Relaxed structures: P42/ncm AuI(001) on Pm-3m BaSnO3(110)

4 cells of AuI(001) on 3 of BaSnO3(110), with [110] along [1-10]; the film is strained by +2.2% and −3.6% in the plane and +1.0% along its normal. The learned potential PET-MAD placed the film on the substrate, for up to three pairs of terminations. DFT then relaxed up to 6 Å on each side of the interface, with the rest of the substrate held and the rest of the film rigid, and the same atoms of each slab alone.

The interface (24 Au, 21 Ba, 24 I, 63 O and 21 Sn atoms), relaxed in r2SCAN+rVV10:
153
Lattice="0 5.8312 0 -12.3698 0 0 0 0 53.76" pbc="T T F"
O -10.307 4.471 6.535
O -6.184 4.471 6.535
O -2.061 4.471 6.535
Ba -8.245 5.684 7.543
Ba -4.122 5.684 7.543
Ba 0.001 5.684 7.543
O -8.245 2.621 7.687
O -4.122 2.621 7.687
O 0.001 2.621 7.687
Sn -10.307 2.974 7.784
Sn -6.183 2.974 7.784
Sn -2.06 2.974 7.784
O -10.308 1.304 8.983
O -6.185 1.304 8.983
O -2.061 1.304 8.983
O -10.312 4.23 9.355
O -6.188 4.23 9.355
O -2.065 4.23 9.355
O -8.247 0.017 10.614
O -4.124 0.017 10.614
O -0.001 0.017 10.614
Sn -10.309 5.826 10.618
Sn -6.185 5.826 10.618
Sn -2.062 5.826 10.618
Ba -8.249 2.889 10.665
Ba -4.126 2.889 10.665
Ba -0.003 2.889 10.665
O -10.308 1.458 12.087
O -6.185 1.458 12.087
O -2.062 1.458 12.087
O -10.308 4.373 12.087
O -6.185 4.373 12.087
O -2.062 4.373 12.087
Ba -8.246 0 13.545
Ba -4.123 0 13.545
Ba 0 0 13.545
Sn -10.308 2.916 13.545
O -8.246 2.916 13.545
Sn -6.185 2.916 13.545
O -4.123 2.916 13.545
Sn -2.062 2.916 13.545
O 0 2.916 13.545
O -10.308 1.458 15.003
O -6.185 1.458 15.003
O -2.062 1.458 15.003
O -10.308 4.373 15.003
O -6.185 4.373 15.003
O -2.062 4.373 15.003
Sn -10.308 0 16.461
O -8.246 0 16.461
Sn -6.185 0 16.461
O -4.123 0 16.461
Sn -2.062 0 16.461
O 0 0 16.461
Ba -8.246 2.916 16.461
Ba -4.123 2.916 16.461
Ba 0 2.916 16.461
O -10.308 1.458 17.918
O -6.185 1.458 17.918
O -2.062 1.458 17.918
O -10.308 4.373 17.918
O -6.185 4.373 17.918
O -2.062 4.373 17.918
Ba -8.246 0 19.376
Ba -4.123 0 19.376
Ba 0 0 19.376
Sn -10.308 2.916 19.376
O -8.246 2.916 19.376
Sn -6.185 2.916 19.376
O -4.123 2.916 19.376
Sn -2.062 2.916 19.376
O 0 2.916 19.376
O -10.308 1.458 20.834
O -6.185 1.458 20.834
O -2.062 1.458 20.834
O -10.308 4.373 20.834
O -6.185 4.373 20.834
O -2.062 4.373 20.834
O -8.247 0.022 22.299
O -4.119 0.019 22.292
O -0.004 0.019 22.293
Ba -8.247 2.892 22.253
Ba -4.117 2.892 22.266
Ba -0.007 2.892 22.266
Sn -10.313 5.829 22.302
Sn -6.181 5.829 22.302
Sn -2.062 5.829 22.311
O -10.312 4.24 23.557
O -6.181 4.239 23.556
O -2.062 4.243 23.576
O -10.329 1.316 23.918
O -6.164 1.315 23.918
O -2.062 1.324 23.94
Sn -10.306 2.973 25.114
Sn -6.187 2.973 25.113
O -8.247 2.647 25.159
O -12.362 2.671 25.226
O -4.131 2.671 25.226
Sn -2.062 2.982 25.152
Ba -8.247 5.704 25.351
Ba -4.112 5.724 25.421
Ba -0.011 5.724 25.42
O -10.275 4.457 26.362
O -6.219 4.457 26.361
O -2.061 4.471 26.391
I -2.072 1.495 28.623
I -8.258 1.66 28.647
I -11.462 4.348 28.979
I -5.056 4.348 28.982
Au -3.524 1.444 30.883
Au -0.62 1.442 30.882
Au -9.732 1.466 30.864
Au -6.787 1.466 30.866
Au -9.764 4.397 30.972
Au -6.756 4.397 30.974
Au -3.534 4.365 31.092
Au -0.615 4.363 31.089
I -11.346 1.451 32.945
I -5.17 1.452 32.945
I -8.261 4.378 33.138
I -2.073 4.365 33.295
I -8.257 1.452 35.876
I -2.072 1.452 35.876
I -11.35 4.368 35.876
I -5.165 4.368 35.876
Au -8.25 0.001 38.067
Au -2.065 0.001 38.067
Au -11.342 2.917 38.067
Au -8.255 2.914 38.063
Au -5.157 2.917 38.067
Au -2.07 2.914 38.063
Au -11.347 5.83 38.063
Au -5.162 5.83 38.063
I -11.351 1.457 40.252
I -5.167 1.457 40.252
I -8.259 4.372 40.252
I -2.074 4.372 40.252
I -8.252 1.458 43.005
I -2.067 1.458 43.005
I -11.345 4.373 43.005
I -5.16 4.373 43.005
Au -9.806 1.455 45.145
Au -6.704 1.456 45.148
Au -3.621 1.455 45.145
Au -0.519 1.456 45.148
Au -9.796 4.372 45.148
Au -6.713 4.371 45.145
Au -3.611 4.372 45.148
Au -0.528 4.371 45.145
I -11.346 1.466 47.295
I -5.161 1.466 47.295
I -8.253 4.382 47.295
I -2.068 4.382 47.295

The strained slab of P42/ncm AuI(001) alone (24 Au and 24 I atoms), relaxed in r2SCAN+rVV10:
48
Lattice="0 5.8312 0 -12.3698 0 0 0 0 32" pbc="T T F"
I -8.258 1.445 6.782
I -2.073 1.445 6.782
I -11.35 4.361 6.782
I -5.165 4.361 6.782
Au -9.799 1.441 8.92
Au -6.718 1.442 8.921
Au -3.614 1.441 8.92
Au -0.533 1.442 8.921
Au -9.81 4.357 8.921
Au -6.706 4.357 8.92
Au -3.625 4.357 8.921
Au -0.521 4.357 8.92
I -11.35 1.443 11.047
I -5.165 1.443 11.047
I -8.258 4.359 11.047
I -2.073 4.359 11.047
I -8.262 1.445 13.806
I -2.077 1.445 13.806
I -11.354 4.361 13.806
I -5.169 4.361 13.806
Au -11.347 2.91 15.996
Au -8.259 2.907 15.993
Au -5.162 2.91 15.996
Au -2.074 2.907 15.993
Au -11.351 5.823 15.993
Au -8.254 5.825 15.996
Au -5.166 5.823 15.993
Au -2.069 5.825 15.996
I -11.356 1.45 18.182
I -5.171 1.45 18.182
I -8.263 4.365 18.182
I -2.078 4.365 18.182
I -8.256 1.451 20.935
I -2.071 1.451 20.935
I -11.349 4.366 20.935
I -5.164 4.366 20.935
Au -9.81 1.448 23.075
Au -6.708 1.449 23.078
Au -3.625 1.448 23.075
Au -0.523 1.449 23.078
Au -9.8 4.365 23.078
Au -6.718 4.364 23.075
Au -3.615 4.365 23.078
Au -0.533 4.364 23.075
I -11.35 1.459 25.224
I -5.165 1.459 25.224
I -8.258 4.375 25.224
I -2.073 4.375 25.224
